Relaxed point defects in BaAu2O4 (Cmmm)

Each is one defect in a periodic cell, named by the atoms that it adds and removes. Nearby atoms may have rearranged, and its site needn't be the most stable one. Unless it was free, the lattice is the bulk crystal's, which may come from another functional.

One Ba vacancy (Au16Ba7O32, charge -2), relaxed in r2SCAN:
55
Lattice="5.9512 -6.9526 -5.9432 5.9512 6.9526 -5.9432 5.9512 -6.9526 5.9432" pbc="T T T"
O 10.398 -1.867 -10.216
O 13.404 -1.87 -10.214
Au 11.9 -1.838 -8.908
Au 8.926 -1.69 -8.894
Au 8.926 1.691 -8.894
O 10.408 -1.745 -7.544
O 10.408 1.743 -7.543
Ba 8.85 -3.514 -5.949
Ba 8.849 3.515 -5.948
O 4.481 -1.691 -4.354
O 7.424 -1.688 -4.354
O 10.409 -1.742 -4.353
O 4.48 1.691 -4.354
O 7.421 1.692 -4.353
O 10.412 -8.691 -4.318
O 13.39 -8.693 -4.317
O 10.414 -5.209 -4.316
O 13.391 -5.209 -4.317
O 4.449 -5.079 -4.269
O 7.454 -5.083 -4.271
Au 11.901 -8.745 -2.963
Au 8.926 -8.643 -2.951
Au 8.926 -5.261 -2.95
Au 11.903 -5.16 -2.962
Au 5.952 -5.112 -2.962
Au 5.951 -1.792 -2.992
Au 11.903 -1.838 -2.99
Au 8.927 -1.689 -3.002
Au 8.926 1.691 -3.003
Au 5.95 1.792 -2.991
O 10.4 -1.867 -1.682
O 13.405 -1.872 -1.683
O 7.443 -8.696 -1.601
O 10.43 -8.644 -1.6
O 13.372 -8.644 -1.6
O 10.431 -5.263 -1.6
O 13.373 -5.262 -1.6
O 7.445 -5.208 -1.599
O 4.462 -1.743 -1.637
O 7.439 -1.741 -1.637
O 4.462 1.74 -1.636
O 7.439 1.739 -1.636
Ba 9.002 -10.467 -0.005
Ba 5.951 -6.952 -0.005
Ba 11.902 -6.953 -0.005
Ba 9.003 -3.437 -0.005
Ba 5.951 0 -0.005
O 7.446 -8.694 1.589
O 4.457 -5.209 1.591
O 7.444 -5.207 1.591
Au 8.927 -8.643 2.94
Au 8.926 -5.262 2.941
Au 5.951 -5.113 2.955
O 4.447 -5.082 4.261
O 7.454 -5.085 4.262

One Ba vacancy (Au16Ba7O32, charge -1, atomic moments summing to 0.9 μB), loosely relaxed in r2SCAN:
55
Lattice="5.9512 -6.9526 -5.9432 5.9512 6.9526 -5.9432 5.9512 -6.9526 5.9432" pbc="T T T"
O 10.399 -1.864 -10.213
O 13.404 -1.867 -10.209
Au 11.899 -1.831 -8.912
Au 8.926 -1.689 -8.897
Au 8.924 1.691 -8.896
O 10.41 -1.74 -7.554
O 10.411 1.74 -7.555
Ba 8.864 -3.513 -5.95
Ba 8.864 3.514 -5.947
O 10.412 -8.693 -4.314
O 13.39 -8.695 -4.313
O 10.414 -5.206 -4.311
O 13.391 -5.206 -4.313
O 4.449 -5.081 -4.264
O 7.454 -5.085 -4.268
O 4.478 -1.693 -4.343
O 7.426 -1.692 -4.343
O 10.412 -1.739 -4.343
O 4.477 1.692 -4.343
O 7.425 1.693 -4.342
Au 11.9 -8.743 -2.965
Au 8.927 -8.642 -2.954
Au 8.925 -5.261 -2.953
Au 11.904 -5.161 -2.964
Au 5.953 -5.119 -2.967
Au 5.951 -1.792 -2.989
Au 11.903 -1.832 -2.986
Au 8.927 -1.69 -3
Au 8.926 1.691 -3
Au 5.951 1.791 -2.988
O 10.4 -1.866 -1.687
O 13.405 -1.871 -1.688
O 7.44 -8.692 -1.612
O 10.427 -8.645 -1.61
O 13.375 -8.645 -1.611
O 10.427 -5.26 -1.611
O 13.376 -5.26 -1.609
O 7.441 -5.211 -1.609
O 4.462 -1.746 -1.641
O 7.44 -1.745 -1.641
O 4.462 1.743 -1.64
O 7.44 1.741 -1.64
Ba 8.989 -10.466 -0.006
Ba 5.951 -6.952 -0.006
Ba 11.902 -6.953 -0.005
Ba 8.989 -3.438 -0.004
Ba 5.951 0 -0.005
O 7.442 -8.691 1.599
O 4.461 -5.212 1.6
O 7.442 -5.211 1.601
Au 8.927 -8.644 2.943
Au 8.927 -5.264 2.944
Au 5.951 -5.119 2.958
O 4.448 -5.083 4.257
O 7.454 -5.087 4.258

One Au vacancy (Au15Ba8O32, charge -3), loosely relaxed in r2SCAN:
55
Lattice="5.9512 -6.9526 -5.9432 5.9512 6.9526 -5.9432 5.9512 -6.9526 5.9432" pbc="T T T"
O 10.416 -1.852 -10.262
O 13.391 -1.853 -10.261
Au 11.903 -1.929 -8.916
Au 8.933 -1.725 -8.916
Au 8.929 1.623 -8.917
O 10.417 -1.853 -7.57
O 13.389 -1.855 -7.57
O 10.188 1.617 -7.418
Ba 8.942 3.43 -6.036
Ba 11.904 -6.917 -5.895
Ba 8.913 -3.524 -5.851
Ba 14.893 -3.524 -5.852
Ba 5.951 -6.734 -5.67
O 7.665 -5.341 -4.471
O 16.138 -5.339 -4.473
O 10.448 -5.2 -4.36
O 13.356 -5.197 -4.359
O 10.418 -8.704 -4.327
O 13.389 -8.704 -4.328
O 4.471 -1.686 -4.328
O 7.434 -1.69 -4.327
O 10.413 -1.653 -4.32
O 4.465 1.711 -4.324
O 7.439 1.713 -4.324
Au 11.904 -8.773 -2.972
Au 8.924 -8.679 -2.971
Au 8.925 -5.333 -2.973
Au 11.902 -5.111 -2.972
Au 5.952 -1.777 -2.973
Au 11.905 -1.7 -2.973
Au 8.929 -1.605 -2.972
Au 8.932 1.686 -2.973
Au 5.952 1.78 -2.972
O 10.419 -8.708 -1.616
O 13.389 -8.704 -1.617
O 10.447 -5.204 -1.585
O 13.357 -5.2 -1.587
O 4.471 -1.689 -1.618
O 7.433 -1.692 -1.617
O 10.414 -1.656 -1.625
O 4.465 1.711 -1.621
O 7.44 1.709 -1.621
O 7.667 -5.341 -1.473
Ba 5.951 -6.733 -0.277
Ba 8.914 -3.525 -0.094
Ba 11.904 -6.917 -0.05
O 7.445 -8.601 1.62
O 4.465 -5.158 1.625
O 7.44 -5.158 1.625
Au 8.927 -8.554 2.97
Au 8.924 -5.266 2.971
Au 5.952 -5.104 2.97
O 7.445 -8.603 4.319
O 4.465 -5.159 4.315
O 7.439 -5.16 4.316

One Au vacancy (Au15Ba8O32, charge -2, atomic moments summing to 0.9 μB), loosely relaxed in r2SCAN:
55
Lattice="5.9512 -6.9526 -5.9432 5.9512 6.9526 -5.9432 5.9512 -6.9526 5.9432" pbc="T T T"
O 10.418 -1.826 -10.262
O 13.389 -1.828 -10.261
Au 11.903 -1.906 -8.916
Au 8.931 -1.709 -8.916
Au 8.981 1.627 -8.916
O 10.418 -1.826 -7.571
O 13.387 -1.83 -7.569
O 10.231 1.632 -7.439
Ba 8.931 3.451 -6.009
Ba 11.903 -6.926 -5.908
Ba 8.924 -3.504 -5.879
Ba 14.882 -3.503 -5.879
Ba 5.951 -6.799 -5.75
O 7.627 -5.332 -4.45
O 16.18 -5.327 -4.451
O 10.417 -8.693 -4.324
O 13.389 -8.693 -4.326
O 10.419 -5.211 -4.329
O 13.388 -5.21 -4.327
O 4.468 -1.7 -4.327
O 7.435 -1.707 -4.325
O 10.413 -1.668 -4.322
O 4.466 1.719 -4.324
O 7.439 1.72 -4.324
Au 11.904 -8.764 -2.972
Au 8.924 -8.664 -2.972
Au 8.875 -5.33 -2.973
Au 11.903 -5.125 -2.972
Au 5.95 -1.793 -2.973
Au 11.903 -1.719 -2.973
Au 2.976 -1.611 -2.973
Au 8.929 -1.616 -2.972
Au 8.931 1.687 -2.973
Au 5.953 1.786 -2.973
O 10.418 -8.697 -1.62
O 13.39 -8.692 -1.619
O 10.418 -5.215 -1.616
O 13.389 -5.212 -1.617
O 4.467 -1.703 -1.619
O 7.434 -1.708 -1.62
O 10.414 -1.67 -1.623
O 4.465 1.72 -1.621
O 7.439 1.716 -1.621
O 7.629 -5.33 -1.494
Ba 5.952 -6.797 -0.198
Ba 8.925 -3.504 -0.066
Ba 11.904 -6.926 -0.037
O 7.443 -8.617 1.62
O 4.466 -5.16 1.624
O 7.439 -5.16 1.625
Au 8.924 -5.264 2.971
Au 5.953 -5.106 2.97
O 7.443 -8.618 4.319
O 4.465 -5.161 4.316
O 7.439 -5.161 4.316

One interstitial O atom (Au16Ba8O33, charge -2), loosely relaxed in r2SCAN:
57
Lattice="5.9512 -6.9526 -5.9432 5.9512 6.9526 -5.9432 5.9512 -6.9526 5.9432" pbc="T T T"
O 10.416 -1.777 -10.362
Au 11.933 -1.882 -9.029
O 10.457 -1.898 -7.707
O 13.393 -1.798 -7.639
Ba 11.905 -6.937 -5.944
Ba 8.925 -3.338 -5.943
O 8.926 -0.66 -5.942
Ba 6.472 -0.096 -5.944
Ba 11.38 -0.096 -5.943
O 13.408 -8.714 -4.421
O 7.491 -8.624 -4.42
O 10.374 -8.626 -4.424
O 4.463 -5.19 -4.361
O 7.44 -5.241 -4.358
O 10.42 -5.23 -4.36
O 13.398 -5.189 -4.361
O 4.465 1.734 -4.28
O 7.437 1.85 -4.275
O 7.392 -1.898 -4.18
O 10.436 -1.877 -4.176
O 4.456 -1.796 -4.249
O 13.373 -1.806 -4.248
Au 11.885 -8.831 -3.09
Au 14.888 -8.691 -3.061
Au 8.935 -8.604 -3.031
Au 8.93 -5.296 -3.009
Au 14.881 -5.228 -3.009
Au 5.961 -5.124 -3.008
Au 11.899 -5.119 -3.01
Au 5.914 -1.882 -2.859
Au 11.914 -1.88 -2.855
Au 2.963 -1.653 -2.914
Au 8.912 -1.737 -2.882
Au 2.974 1.653 -2.934
Au 8.926 1.728 -2.937
Au 5.943 1.829 -2.935
O 13.362 -8.836 -1.767
O 10.427 -8.754 -1.697
O 7.44 -5.219 -1.664
O 10.421 -5.208 -1.664
O 4.466 -5.106 -1.669
O 13.393 -5.107 -1.671
O 4.463 1.71 -1.585
O 7.442 1.76 -1.586
O 7.432 -1.781 -1.524
O 10.392 -1.765 -1.524
O 1.524 -1.68 -1.52
O 4.407 -1.671 -1.525
Ba 11.898 -13.891 0.001
Ba 8.926 -10.326 -0.002
Ba 8.926 -3.599 0.001
Ba 2.975 -3.46 -0.001
O 7.434 -5.214 1.664
O 4.465 -5.098 1.669
Au 5.957 -5.12 3.01
O 4.457 -5.192 4.36
O 7.436 -5.241 4.359

One interstitial O atom (Au16Ba8O33, charge -1, atomic moments summing to 0.8 μB), loosely relaxed in r2SCAN:
57
Lattice="5.9512 -6.9526 -5.9432 5.9512 6.9526 -5.9432 5.9512 -6.9526 5.9432" pbc="T T T"
O 10.421 -1.773 -10.335
Au 11.922 -1.858 -8.994
O 10.444 -1.872 -7.669
O 13.382 -1.766 -7.615
Ba 11.905 -6.938 -5.944
Ba 8.926 -3.383 -5.943
O 8.926 -0.48 -5.945
Ba 6.265 -0.063 -5.943
Ba 11.587 -0.062 -5.944
Ba 8.925 3.462 -5.944
O 10.392 -8.652 -4.381
O 13.393 -8.722 -4.39
O 7.472 -8.65 -4.379
O 4.463 -5.192 -4.35
O 7.446 -5.236 -4.346
O 10.412 -5.233 -4.347
O 13.395 -5.194 -4.349
O 4.468 -1.765 -4.273
O 13.369 -1.771 -4.275
O 4.469 1.719 -4.297
O 7.431 1.808 -4.285
O 7.406 -1.871 -4.217
O 10.43 -1.858 -4.216
Au 11.889 -8.809 -3.05
Au 14.884 -8.689 -3.041
Au 8.933 -8.604 -3.005
Au 8.929 -5.309 -2.992
Au 14.88 -5.25 -2.997
Au 5.96 -5.131 -3
Au 11.897 -5.13 -3
Au 2.974 1.641 -2.952
Au 5.926 -1.86 -2.893
Au 11.911 -1.856 -2.894
Au 2.966 -1.655 -2.939
Au 8.917 -1.736 -2.901
Au 8.927 1.704 -2.949
Au 5.942 1.82 -2.943
O 13.369 -8.818 -1.726
O 10.431 -8.72 -1.668
O 4.471 -5.145 -1.659
O 13.386 -5.149 -1.66
O 7.434 -5.235 -1.647
O 10.423 -5.229 -1.647
O 10.408 -1.768 -1.553
O 4.427 -1.702 -1.564
O 4.456 1.712 -1.597
O 7.441 1.755 -1.597
O 7.427 -1.779 -1.55
Ba 11.899 -13.89 0
Ba 8.926 -10.361 -0.001
Ba 8.926 -3.583 0.001
O 7.432 -5.233 1.645
O 4.47 -5.141 1.656
Au 5.958 -5.13 2.999
O 4.46 -5.194 4.347
O 7.443 -5.24 4.345
O 7.458 -8.658 4.38

One interstitial Au atom (Au17Ba8O32, charge +1), loosely relaxed in r2SCAN:
57
Lattice="5.9512 -6.9526 -5.9432 5.9512 6.9526 -5.9432 5.9512 -6.9526 5.9432" pbc="T T T"
O 13.238 -1.741 -10.28
O 10.277 -1.677 -10.233
O 10.275 1.678 -10.233
Au 11.771 -1.783 -8.902
O 13.28 -1.755 -7.571
O 13.455 -5.078 -7.541
O 10.293 -1.7 -7.538
O 10.291 1.695 -7.537
Ba 8.957 -3.553 -6.031
Ba 11.913 -6.953 -5.928
Ba 17.812 -6.953 -5.915
Ba 14.816 -3.484 -5.852
Ba 11.826 0 -5.92
Au 7.785 0.001 -4.533
O 10.292 -8.684 -4.361
O 10.292 -5.22 -4.361
O 13.281 -8.692 -4.308
O 7.285 -5.211 -4.337
O 13.279 -5.212 -4.307
O 7.598 -2.006 -4.311
O 10.527 -1.92 -4.257
O 4.551 -1.783 -4.327
O 4.55 1.785 -4.326
O 7.595 2.008 -4.311
Au 11.774 -8.829 -3.002
Au 8.784 -8.658 -3.014
Au 5.818 -5.171 -2.959
Au 8.782 -5.249 -3.016
Au 11.772 -5.077 -3.001
Au 6.039 -1.931 -2.971
Au 3.073 -1.606 -2.975
Au 3.069 1.608 -2.975
Au 6.038 1.932 -2.97
Au 14.743 -8.59 -2.935
Au 14.742 -5.318 -2.935
Au 9.07 -1.927 -2.882
Au 12.02 -1.826 -2.924
Au 9.066 1.926 -2.882
O 10.256 -8.85 -1.682
O 10.253 -5.061 -1.681
O 4.578 -1.716 -1.65
O 4.575 1.714 -1.651
O 10.535 -12.056 -1.553
O 13.228 -8.742 -1.615
O 7.329 -5.204 -1.628
O 13.226 -5.163 -1.615
O 7.506 -1.876 -1.599
O 10.539 -1.855 -1.553
O 1.608 -1.617 -1.606
Ba 11.272 -6.953 -0.279
Ba 3.007 -3.399 -0.087
Ba 8.866 -3.469 0.09
O 7.521 -8.61 1.644
O 7.517 -5.287 1.644
O 4.572 -5.034 1.686
Au 6.066 -5.127 3.02
O 7.557 -5.337 4.338

O in place of one Ba atom (Au16Ba7O33, charge +2, atomic moments summing to 1.8 μB), loosely relaxed in r2SCAN:
56
Lattice="5.9512 -6.9526 -5.9432 5.9512 6.9526 -5.9432 5.9512 -6.9526 5.9432" pbc="T T T"
O 10.41 -1.819 -10.241
O 10.275 1.717 -10.24
Au 11.912 -1.763 -8.96
O 10.435 -1.753 -7.6
O 10.369 1.736 -7.599
Ba 8.996 -3.455 -6.004
Ba 11.863 0.007 -5.953
Ba 8.838 3.536 -5.955
Ba 14.872 -3.506 -5.938
O 7.373 -6.446 -5.285
O 7.363 -5.391 -4.408
O 10.426 -8.727 -4.306
O 13.394 -8.682 -4.325
O 7.472 -8.636 -4.307
O 10.367 -5.246 -4.335
O 13.305 -5.181 -4.305
O 7.415 -1.801 -4.337
O 4.447 -1.733 -4.328
O 10.402 -1.709 -4.319
O 4.443 1.667 -4.329
O 7.418 1.701 -4.321
O 10.396 1.707 -4.315
Au 11.914 -8.767 -2.978
Au 8.943 -8.618 -2.973
Au 14.891 -8.62 -2.99
Au 8.87 -5.362 -3.015
Au 5.836 -5.26 -3.038
Au 14.777 -5.279 -2.956
Au 11.826 -5.129 -2.97
Au 5.93 -1.849 -2.997
Au 11.884 -1.762 -2.96
Au 8.902 -1.706 -3.002
Au 8.905 1.673 -2.991
Au 5.927 1.782 -2.993
O 7.438 -8.618 -1.669
O 13.403 -8.645 -1.655
O 7.358 -5.301 -1.716
O 10.3 -5.219 -1.655
O 4.45 -1.762 -1.662
O 7.416 -1.804 -1.663
O 10.374 -1.787 -1.691
O 13.385 -1.769 -1.672
O 4.446 1.725 -1.659
O 7.413 1.751 -1.655
O 10.431 -8.739 -1.63
O 13.292 -5.187 -1.614
Ba 11.867 -6.98 -0.02
Ba 8.93 -3.447 -0.01
Ba 5.953 -0.024 -0.015
O 7.408 -8.634 1.642
O 7.402 -5.206 1.639
Au 8.907 -8.618 2.956
Au 8.904 -5.265 2.953
Au 5.925 -5.137 2.98
O 4.425 -5.147 4.261
O 7.435 -5.049 4.26

O in place of one Ba atom (Au16Ba7O33, charge -2), loosely relaxed in r2SCAN:
56
Lattice="5.9512 -6.9526 -5.9432 5.9512 6.9526 -5.9432 5.9512 -6.9526 5.9432" pbc="T T T"
O 13.399 -1.907 -10.175
O 10.412 -2.002 -10.11
Au 8.928 1.715 -8.897
Au 11.918 -1.888 -8.84
Au 8.933 -1.718 -8.837
O 10.415 -1.782 -7.485
Ba 8.854 -3.542 -5.959
Ba 8.856 3.548 -5.948
O 10.479 -1.773 -4.407
O 4.52 -1.692 -4.389
O 7.433 -1.677 -4.405
O 7.425 1.694 -4.354
O 10.422 -8.676 -4.317
O 13.409 -8.7 -4.284
O 10.417 -5.189 -4.316
O 13.393 -5.178 -4.319
O 4.453 -5.08 -4.271
O 7.456 -5.088 -4.267
O 4.476 1.652 -4.342
Au 8.958 -1.699 -3.083
Au 11.905 -8.718 -2.95
Au 5.952 -5.106 -2.963
Au 11.905 -5.12 -2.965
Au 5.985 -1.794 -3.024
Au 11.984 -1.799 -3.042
Au 3.041 -1.651 -3.023
Au 8.93 1.713 -3.008
Au 5.953 1.782 -2.991
Au 8.937 -8.626 -2.942
Au 8.931 -5.234 -2.947
O 10.434 -2.009 -1.735
O 4.513 -1.745 -1.652
O 7.475 -1.739 -1.685
O 7.484 -8.67 -1.566
O 10.436 -8.589 -1.596
O 13.356 -8.608 -1.572
O 4.455 -5.194 -1.601
O 7.446 -5.187 -1.6
O 10.437 -5.196 -1.599
O 13.375 -5.208 -1.604
O 4.468 1.717 -1.63
O 7.446 1.762 -1.641
O 10.324 -1.129 -0.649
Ba 9.031 -10.455 -0.01
Ba 5.951 -6.929 -0.029
Ba 11.906 -6.915 -0.019
Ba 6.013 -0.004 -0.011
Ba 8.941 -3.448 0.056
O 7.523 -8.614 1.555
O 4.461 -5.193 1.582
O 7.45 -5.225 1.597
Au 5.953 -5.103 2.948
Au 8.928 -5.289 2.952
O 7.517 -8.742 4.239
O 4.453 -5.018 4.243
O 7.45 -5.085 4.262

O in place of one Ba atom (Au16Ba7O33, charge -4), loosely relaxed in r2SCAN:
56
Lattice="5.9512 -6.9526 -5.9432 5.9512 6.9526 -5.9432 5.9512 -6.9526 5.9432" pbc="T T T"
O 13.395 -1.937 -10.193
O 10.368 -1.873 -10.108
Au 8.951 1.704 -8.887
Au 11.9 -1.88 -8.837
Au 8.878 -1.673 -8.824
O 10.383 -1.727 -7.477
Ba 8.867 -3.486 -5.925
Ba 11.917 -0.032 -5.922
O 7.301 -1.744 -4.522
O 4.503 -1.671 -4.427
O 10.439 -1.747 -4.405
O 7.459 1.661 -4.366
O 10.387 -8.66 -4.323
O 13.368 -8.687 -4.31
O 10.432 -5.184 -4.318
O 13.422 -5.202 -4.323
O 4.478 -5.061 -4.258
O 7.472 -5.124 -4.271
O 4.493 1.711 -4.345
Au 12.027 -1.866 -3.083
Au 8.837 -1.629 -3.111
Au 11.928 -5.124 -2.965
Au 5.959 -1.812 -3.03
Au 2.998 1.701 -2.989
Au 8.955 1.692 -3.009
Au 5.987 1.8 -2.987
Au 11.879 -8.717 -2.947
Au 8.908 -8.636 -2.937
Au 8.949 -5.248 -2.945
Au 5.979 -5.121 -2.949
O 10.392 -1.945 -1.789
O 10.401 -8.583 -1.585
O 4.479 -5.189 -1.585
O 7.471 -5.235 -1.586
O 10.453 -5.202 -1.598
O 13.398 -5.246 -1.594
O 7.383 -1.755 -1.601
O 4.48 -1.72 -1.635
O 7.485 1.731 -1.623
O 4.487 1.771 -1.624
O 7.483 -8.715 -1.539
O 13.302 -8.628 -1.534
O 10.396 -1.253 -0.544
Ba 9.041 -10.458 -0.004
Ba 11.883 -6.916 -0.007
Ba 2.919 -3.393 -0.014
Ba 8.965 -3.391 0.022
Ba 5.998 -0.027 -0.029
O 7.619 -8.626 1.433
O 4.487 -5.183 1.581
O 7.478 -5.218 1.588
Au 8.98 -8.604 2.894
Au 5.985 -5.096 2.951
O 4.475 -5.025 4.247
O 7.569 -8.805 4.262
O 7.477 -5.073 4.28

O in place of one Ba atom (Au16Ba7O33, charge +1, atomic moments summing to 2.7 μB), loosely relaxed in r2SCAN:
56
Lattice="5.9512 -6.9526 -5.9432 5.9512 6.9526 -5.9432 5.9512 -6.9526 5.9432" pbc="T T T"
O 10.403 -1.851 -10.229
O 10.274 1.738 -10.235
Au 11.907 -1.783 -8.94
O 10.425 -1.761 -7.584
O 10.356 1.737 -7.575
Ba 8.988 -3.467 -6.006
Ba 8.834 3.541 -5.956
Ba 14.887 -3.521 -5.945
Ba 11.864 0.004 -5.945
O 7.374 -6.431 -5.267
O 7.362 -5.366 -4.378
O 7.46 -8.658 -4.295
O 10.418 -8.724 -4.31
O 13.39 -8.68 -4.324
O 10.364 -5.243 -4.337
O 13.307 -5.186 -4.3
O 7.414 -1.8 -4.348
O 4.456 -1.743 -4.347
O 10.406 -1.737 -4.34
O 4.449 1.671 -4.346
O 7.417 1.696 -4.337
O 10.397 1.723 -4.336
Au 11.908 -8.765 -2.975
Au 8.934 -8.623 -2.965
Au 14.882 -8.629 -2.979
Au 8.876 -5.362 -2.998
Au 5.829 -5.248 -3.015
Au 11.824 -5.129 -2.966
Au 5.932 -1.848 -3.003
Au 11.889 -1.787 -2.977
Au 8.908 -1.717 -3.012
Au 8.907 1.683 -3.003
Au 5.932 1.783 -3.002
Au 14.778 -5.272 -2.945
O 7.359 -5.293 -1.693
O 4.451 -1.76 -1.665
O 7.421 -1.799 -1.663
O 10.379 -1.816 -1.699
O 13.392 -1.791 -1.683
O 4.447 1.73 -1.666
O 7.417 1.754 -1.656
O 10.424 -8.721 -1.625
O 7.434 -8.632 -1.644
O 13.393 -8.636 -1.639
O 10.312 -5.216 -1.639
O 13.286 -5.189 -1.6
Ba 11.866 -6.979 -0.018
Ba 8.938 -3.435 -0.014
Ba 5.948 -0.022 -0.016
O 7.417 -8.649 1.621
O 7.411 -5.196 1.615
Au 8.913 -8.63 2.941
Au 8.905 -5.254 2.938
Au 5.931 -5.116 2.96
O 4.429 -5.117 4.246
O 7.438 -5.017 4.249

O in place of one Ba atom (Au16Ba7O33, charge -1, atomic moments summing to 0.9 μB), loosely relaxed in r2SCAN:
56
Lattice="5.9512 -6.9526 -5.9432 5.9512 6.9526 -5.9432 5.9512 -6.9526 5.9432" pbc="T T T"
O 13.427 -1.855 -10.238
Au 11.931 -1.877 -8.931
Au 8.954 -1.713 -8.919
O 10.432 -1.798 -7.567
O 10.397 1.704 -7.575
Ba 8.873 -3.538 -5.977
Ba 11.871 0.005 -5.996
Ba 11.915 -6.919 -5.935
Ba 8.894 3.504 -5.947
O 4.563 -1.752 -4.382
O 7.399 1.715 -4.354
O 10.441 -8.7 -4.327
O 13.408 -8.691 -4.33
O 4.433 -5.175 -4.306
O 10.41 -5.151 -4.323
O 13.374 -5.158 -4.332
O 7.451 -5.118 -4.297
O 7.549 -1.676 -4.326
O 10.485 -1.717 -4.28
O 4.438 1.616 -4.345
O 10.386 1.691 -4.345
O 4.473 4.872 -4.274
Au 11.926 -8.728 -2.971
Au 8.949 -8.618 -2.972
Au 14.863 -5.264 -2.974
Au 5.937 -5.159 -3.003
Au 8.92 -5.227 -2.964
Au 11.895 -5.076 -2.973
Au 6.021 -1.814 -3.01
Au 3.076 -1.657 -3.02
Au 8.978 -1.639 -2.964
Au 8.896 1.674 -3.004
Au 5.918 1.778 -2.997
Au 12.017 -1.729 -2.943
O 4.545 -1.775 -1.666
O 10.369 1.785 -1.672
O 7.458 -8.648 -1.63
O 10.45 -8.621 -1.616
O 13.417 -8.582 -1.625
O 7.424 -5.212 -1.627
O 13.365 -5.175 -1.615
O 10.426 -5.132 -1.605
O 10.485 -1.765 -1.577
O 7.483 -1.719 -1.628
O 4.44 1.698 -1.634
O 7.411 1.771 -1.645
O 10.421 -0.869 -0.524
Ba 9.024 -10.475 -0.029
Ba 11.908 -6.907 -0.039
Ba 8.833 -3.555 0.056
O 7.482 -8.623 1.619
O 7.409 -5.25 1.612
Au 8.897 -5.316 2.961
Au 5.92 -5.158 2.972
O 7.573 -8.671 4.277
O 7.422 -5.106 4.279

O in place of one Ba atom (Au16Ba7O33, charge -3, atomic moments summing to 0.9 μB), loosely relaxed in r2SCAN:
56
Lattice="5.9512 -6.9526 -5.9432 5.9512 6.9526 -5.9432 5.9512 -6.9526 5.9432" pbc="T T T"
O 13.409 -1.918 -10.177
O 10.413 -1.957 -10.112
Au 8.926 1.702 -8.889
Au 11.923 -1.889 -8.836
Au 8.933 -1.699 -8.835
O 10.415 -1.773 -7.482
O 10.406 1.732 -7.536
Ba 8.861 -3.506 -5.927
Ba 11.916 -0.023 -5.923
O 7.348 -1.717 -4.478
O 10.47 -1.788 -4.401
O 4.525 -1.707 -4.419
O 7.425 1.691 -4.352
O 10.423 -8.677 -4.32
O 13.409 -8.674 -4.289
O 10.414 -5.206 -4.315
O 13.394 -5.182 -4.317
O 4.452 -5.11 -4.263
O 7.453 -5.117 -4.266
O 4.474 1.67 -4.342
Au 12.033 -1.831 -3.053
Au 8.896 -1.685 -3.105
Au 11.908 -8.708 -2.952
Au 5.953 -5.134 -2.955
Au 11.903 -5.118 -2.965
Au 5.973 -1.816 -3.03
Au 3.055 -1.644 -3.036
Au 8.932 1.708 -3.008
Au 5.952 1.788 -2.989
Au 8.942 -8.636 -2.941
Au 8.929 -5.248 -2.945
O 10.402 -1.981 -1.753
O 7.498 -8.686 -1.559
O 10.438 -8.594 -1.595
O 13.352 -8.59 -1.57
O 7.447 -5.211 -1.593
O 10.435 -5.206 -1.6
O 13.371 -5.206 -1.6
O 4.511 -1.749 -1.634
O 7.415 -1.747 -1.641
O 4.468 1.734 -1.627
O 7.448 1.761 -1.64
O 10.304 -1.157 -0.609
Ba 9.032 -10.453 0.006
Ba 11.893 -6.919 -0.009
Ba 2.912 -3.394 -0.021
Ba 8.952 -3.406 0.024
Ba 6.012 -0.021 -0.028
O 7.617 -8.595 1.476
O 4.463 -5.191 1.584
O 7.451 -5.188 1.598
Au 8.928 -5.257 2.954
Au 5.954 -5.085 2.951
O 4.453 -5.016 4.246
O 7.583 -8.734 4.267
O 7.451 -5.038 4.265

O in place of one Au atom (Au15Ba8O33, charge +1, atomic moments summing to 1.8 μB), loosely relaxed in r2SCAN:
56
Lattice="5.9512 -6.9526 -5.9432 5.9512 6.9526 -5.9432 5.9512 -6.9526 5.9432" pbc="T T T"
O 10.413 -1.678 -10.263
Au 11.9 -1.772 -8.919
Au 9.042 1.646 -8.88
O 10.407 -1.727 -7.577
O 10.19 1.559 -7.362
Ba 8.941 -3.441 -5.992
Ba 8.894 3.505 -5.899
O 4.454 -1.767 -4.352
O 7.431 -8.627 -4.325
O 10.407 -8.646 -4.33
O 13.391 -8.638 -4.333
O 10.279 -5.226 -4.338
O 13.507 -5.218 -4.339
O 7.425 -1.774 -4.348
O 10.399 -1.754 -4.348
O 13.381 -1.755 -4.346
O 4.449 1.743 -4.328
O 7.435 1.743 -4.326
O 7.117 -5.27 -4.174
O 4.77 -5.24 -4.183
O 5.946 -4.758 -3.46
Au 11.893 -5.135 -3.083
Au 11.9 -8.733 -2.989
Au 8.922 -8.583 -2.981
Au 14.87 -8.584 -2.979
Au 5.936 -1.847 -3.001
Au 11.888 -1.847 -3.008
Au 8.914 -1.709 -2.999
Au 2.968 1.663 -2.963
Au 8.918 1.663 -2.963
Au 5.94 1.807 -2.98
Au 8.795 -5.311 -2.932
O 10.396 -5.204 -1.752
O 13.392 -5.207 -1.753
O 4.454 -1.806 -1.65
O 7.424 -1.812 -1.653
O 10.403 -1.789 -1.656
O 13.379 -1.788 -1.659
O 7.438 -8.672 -1.633
O 10.412 -8.671 -1.64
O 13.382 -8.669 -1.636
O 4.462 1.724 -1.624
O 7.42 1.726 -1.627
O 10.387 1.724 -1.589
O 7.646 -5.39 -1.413
Ba 8.896 -10.39 -0.051
Ba 11.893 -0.096 -0.089
Ba 11.896 -6.953 -0.005
Ba 5.943 -6.911 -0.012
Ba 8.942 -3.447 0.046
Ba 5.943 -0.023 -0.048
O 4.468 -5.176 1.655
O 7.416 -5.176 1.658
Au 8.92 -8.658 2.943
Au 5.94 -5.124 3.012
O 7.445 -5.226 4.351
